Relaxed structures: Cu(001) on YVO4(110) (zircon structure)

The metal film is strained to fit the substrate, and the learned potential PET-MAD placed it. DFT then relaxed the substrate's upper half and the film's two nearest planes, with the rest of the film rigid.

The substrate's slab alone (48 O, 12 V and 12 Y atoms), relaxed in r2SCAN+rVV10:
72
Lattice="-8.5233 5.3203 0 -0.7199 -10.6407 0 0 0 27.7101" pbc="T T F"
O -6.303 -6.769 5.501
O -6.264 -3.868 5.5
O -0.342 -3.868 5.5
O -8.904 -1.449 5.501
O -2.982 -1.449 5.501
O -2.943 1.452 5.5
V -6.285 -5.318 6.372
V -0.363 -5.318 6.372
V -2.964 0.002 6.372
Y -2.022 -7.979 6.578
Y -4.623 -2.659 6.578
Y -7.224 2.661 6.578
O -7.711 -5.681 7.323
O -1.789 -5.681 7.323
O -4.861 -4.957 7.325
O -4.39 -0.36 7.323
O -7.462 0.364 7.325
O -1.539 0.364 7.325
O -3.599 -7.559 8.085
O -8.97 -3.08 8.087
O -3.048 -3.08 8.087
O -6.2 -2.239 8.085
O -0.277 -2.239 8.085
O -5.649 2.24 8.087
Y -3.323 -5.32 8.95
Y -5.924 0 8.95
Y -0.002 0 8.95
V -7.584 -2.66 9
V -1.662 -2.66 9
V -4.263 2.66 9
O -5.191 -6.565 9.915
O -7.373 -4.075 9.915
O -1.451 -4.075 9.915
O -7.792 -1.245 9.915
O -1.87 -1.245 9.915
O -4.052 1.245 9.915
O -1.811 -9.396 10.573
O -2.23 -6.565 10.573
O -4.412 -4.075 10.573
O -4.831 -1.245 10.573
O -7.013 1.245 10.573
O -7.432 4.075 10.573
V -2.022 -7.981 11.488
Y -6.285 -5.32 11.537
Y -0.363 -5.32 11.537
V -4.623 -2.66 11.488
Y -2.964 0 11.537
V -7.224 2.66 11.488
O -3.408 -8.401 12.401
O -0.638 -7.559 12.403
O -6.009 -3.08 12.401
O -3.239 -2.238 12.403
O -8.61 2.24 12.401
O -5.84 3.082 12.403
O -4.752 -5.68 13.165
O -7.825 -4.957 13.157
O -1.903 -4.957 13.157
O -7.353 -0.36 13.165
O -1.431 -0.36 13.165
O -4.504 0.363 13.157
Y -7.585 -2.66 13.909
Y -1.662 -2.66 13.909
Y -4.263 2.661 13.909
V -3.324 -5.319 14.114
V -5.925 0.001 14.114
V -0.003 0.001 14.114
O -0.699 -9.191 14.987
O -3.341 -6.769 14.984
O -3.3 -3.87 14.987
O -5.942 -1.449 14.984
O -5.901 1.45 14.987
O -8.543 3.871 14.984

The strained film alone (60 Cu atoms), relaxed in r2SCAN+rVV10:
60
Lattice="-8.5233 5.3203 0 -0.7199 -10.6407 0 0 0 27.7101" pbc="T T F"
Cu -2.244 -8.459 17.235
Cu -4.565 -7.749 17.235
Cu -1.484 -5.976 17.235
Cu -3.805 -5.266 17.235
Cu -6.126 -4.557 17.235
Cu -8.447 -3.848 17.235
Cu -0.724 -3.493 17.235
Cu -3.045 -2.784 17.235
Cu -5.366 -2.074 17.235
Cu -7.686 -1.365 17.235
Cu -2.285 -0.301 17.235
Cu -4.605 0.409 17.235
Cu -6.926 1.118 17.235
Cu -6.166 3.601 17.235
Cu -8.487 4.31 17.235
Cu -1.465 -10.054 18.981
Cu -0.705 -7.571 18.981
Cu -3.026 -6.862 18.981
Cu -5.347 -6.152 18.981
Cu -7.668 -5.443 18.981
Cu -2.266 -4.379 18.981
Cu -4.587 -3.669 18.981
Cu -6.907 -2.96 18.981
Cu -1.505 -1.896 18.981
Cu -3.826 -1.187 18.981
Cu -6.147 -0.477 18.981
Cu -8.468 0.232 18.981
Cu -3.066 1.296 18.981
Cu -5.387 2.006 18.981
Cu -7.708 2.715 18.981
Cu -2.246 -8.456 20.801
Cu -4.567 -7.747 20.801
Cu -1.486 -5.973 20.801
Cu -3.807 -5.264 20.801
Cu -6.128 -4.555 20.801
Cu -8.448 -3.845 20.801
Cu -0.726 -3.491 20.801
Cu -3.047 -2.781 20.801
Cu -5.367 -2.072 20.801
Cu -7.688 -1.362 20.801
Cu -2.286 -0.298 20.801
Cu -4.607 0.411 20.801
Cu -6.928 1.12 20.801
Cu -6.168 3.603 20.801
Cu -8.489 4.313 20.801
Cu -1.466 -10.052 22.582
Cu -0.706 -7.569 22.582
Cu -3.026 -6.86 22.582
Cu -5.347 -6.151 22.582
Cu -7.668 -5.441 22.582
Cu -2.266 -4.377 22.582
Cu -4.587 -3.668 22.582
Cu -6.908 -2.958 22.582
Cu -1.506 -1.894 22.582
Cu -3.827 -1.185 22.582
Cu -6.148 -0.476 22.582
Cu -8.469 0.234 22.582
Cu -3.067 1.298 22.582
Cu -5.388 2.007 22.582
Cu -7.708 2.717 22.582
